Relaxed structures: SrIr4Ga2Ge4

Films of SrIr4Ga2Ge4 with (001) faces were cut to different thicknesses. Each has the bulk's composition, and bare surfaces. Indices refer to the conventional cell of the ordered crystal (I-42m). The in-plane lattice was held at the bulk's, and all atoms relaxed.

SrIr4Ga2Ge4 (I-42m), relaxed in PBEsol:
{"group": "I-42m", "cell": {"a": 6.649, "c": 8.933}, "sites": [["Ga", "4c", 0, 0.5, 0], ["Ge", "8i", 0.1828, 0.1828, 0.6955], ["Ir", "8i", 0.1668, 0.1668, 0.4078], ["Sr", "2a", 0, 0, 0]]}

The (001) surface of SrIr4Ga2Ge4 (I-42m), 4.5 Å film, relaxed in r2SCAN:
11
Lattice="6.6844 0 0 0 6.6844 0 0 0 16.492" pbc="T T F"
Ge 5.695 0.99 6.458
Ge 0.99 5.695 6.458
Ir 1.252 1.252 7.63
Ir 5.433 5.433 7.63
Ga 3.342 0 8.246
Ga 0 3.342 8.246
Sr 3.342 3.342 8.246
Ir 5.433 1.252 8.862
Ir 1.252 5.433 8.862
Ge 0.99 0.99 10.034
Ge 5.695 5.695 10.034

The (001) surface of SrIr4Ga2Ge4 (I-42m), 4.5 Å film, relaxed in PBEsol:
11
Lattice="6.6493 0 0 0 6.6493 0 0 0 16.492" pbc="T T F"
Ge 5.648 1.001 6.447
Ge 1.001 5.648 6.447
Ir 1.237 1.237 7.618
Ir 5.412 5.412 7.618
Ga 3.325 0 8.246
Ga 0 3.325 8.246
Sr 3.325 3.325 8.246
Ir 5.412 1.237 8.874
Ir 1.237 5.412 8.874
Ge 1.001 1.001 10.045
Ge 5.648 5.648 10.045

The (001) surface of SrIr4Ga2Ge4 (I-42m), 8.9 Å film, relaxed in r2SCAN:
22
Lattice="6.6844 0 0 0 6.6844 0 0 0 20.9585" pbc="T T F"
Ge 5.723 0.962 6.381
Ge 0.962 5.723 6.381
Sr 3.342 3.342 7.586
Ir 1.182 1.182 7.662
Ir 5.503 5.503 7.662
Ga 3.342 0 8.249
Ga 0 3.342 8.249
Ir 5.447 1.237 9.014
Ir 1.237 5.447 9.014
Ge 1.078 1.078 10.088
Ge 5.606 5.606 10.088
Ge 4.421 2.264 10.871
Ge 2.264 4.421 10.871
Ir 2.105 2.105 11.945
Ir 4.579 4.579 11.945
Ga 3.342 0 12.709
Ga 0 3.342 12.709
Ir 4.524 2.16 13.296
Ir 2.16 4.524 13.296
Sr 0 0 13.372
Ge 2.38 2.38 14.577
Ge 4.304 4.304 14.577

The (001) surface of SrIr4Ga2Ge4 (I-42m), 8.9 Å film, relaxed in PBEsol:
22
Lattice="6.6493 0 0 0 6.6493 0 0 0 20.9585" pbc="T T F"
Ge 5.685 0.964 6.402
Ge 0.964 5.685 6.402
Ir 1.236 1.236 7.616
Ir 5.414 5.414 7.616
Sr 3.325 3.325 7.898
Ga 3.325 0 8.133
Ga 0 3.325 8.133
Ir 5.543 1.106 9.047
Ir 1.106 5.543 9.047
Ge 1.202 1.202 10.052
Ge 5.448 5.448 10.052
Ge 4.526 2.123 10.907
Ge 2.123 4.526 10.907
Ir 2.219 2.219 11.911
Ir 4.431 4.431 11.911
Ga 3.325 0 12.825
Ga 0 3.325 12.825
Sr 0 0 13.061
Ir 4.56 2.089 13.343
Ir 2.089 4.56 13.343
Ge 2.36 2.36 14.556
Ge 4.289 4.289 14.556

The (001) surface of SrIr4Ga2Ge4 (I-42m), 13.4 Å film, relaxed in r2SCAN:
33
Lattice="6.6844 0 0 0 6.6844 0 0 0 25.4251" pbc="T T F"
Ge 5.734 0.95 6.406
Ge 0.95 5.734 6.406
Sr 3.342 3.342 7.503
Ir 1.244 1.244 7.597
Ir 5.441 5.441 7.597
Ga 3.342 0 8.163
Ga 0 3.342 8.163
Ir 5.575 1.11 9.08
Ir 1.11 5.575 9.08
Ge 1.233 1.233 10.005
Ge 5.451 5.451 10.005
Ge 4.504 2.181 10.894
Ge 2.181 4.504 10.894
Ir 2.209 2.209 11.918
Ir 4.476 4.476 11.918
Sr 0 0 12.713
Ga 3.342 0 12.713
Ga 0 3.342 12.713
Ir 4.476 2.209 13.508
Ir 2.209 4.476 13.508
Ge 2.181 2.181 14.531
Ge 4.504 4.504 14.531
Ge 5.451 1.233 15.42
Ge 1.233 5.451 15.42
Ir 1.11 1.11 16.345
Ir 5.575 5.575 16.345
Ga 3.342 0 17.262
Ga 0 3.342 17.262
Ir 5.441 1.244 17.829
Ir 1.244 5.441 17.829
Sr 3.342 3.342 17.922
Ge 0.95 0.95 19.019
Ge 5.734 5.734 19.019

The (001) surface of SrIr4Ga2Ge4 (I-42m), 13.4 Å film, relaxed in PBEsol:
33
Lattice="6.6493 0 0 0 6.6493 0 0 0 25.4251" pbc="T T F"
Ge 5.69 0.959 6.406
Ge 0.959 5.69 6.406
Ir 1.239 1.239 7.594
Ir 5.411 5.411 7.594
Sr 3.325 3.325 7.73
Ga 3.325 0 8.148
Ga 0 3.325 8.148
Ir 5.55 1.099 9.068
Ir 1.099 5.55 9.068
Ge 1.227 1.227 10.011
Ge 5.422 5.422 10.011
Ge 4.497 2.152 10.903
Ge 2.152 4.497 10.903
Ir 2.201 2.201 11.922
Ir 4.448 4.448 11.922
Sr 0 0 12.713
Ga 3.325 0 12.713
Ga 0 3.325 12.713
Ir 4.448 2.201 13.503
Ir 2.201 4.448 13.503
Ge 2.152 2.152 14.522
Ge 4.497 4.497 14.522
Ge 5.422 1.227 15.414
Ge 1.227 5.422 15.414
Ir 1.099 1.099 16.357
Ir 5.55 5.55 16.357
Ga 3.325 0 17.277
Ga 0 3.325 17.277
Sr 3.325 3.325 17.695
Ir 5.411 1.239 17.831
Ir 1.239 5.411 17.831
Ge 0.959 0.959 19.019
Ge 5.69 5.69 19.019
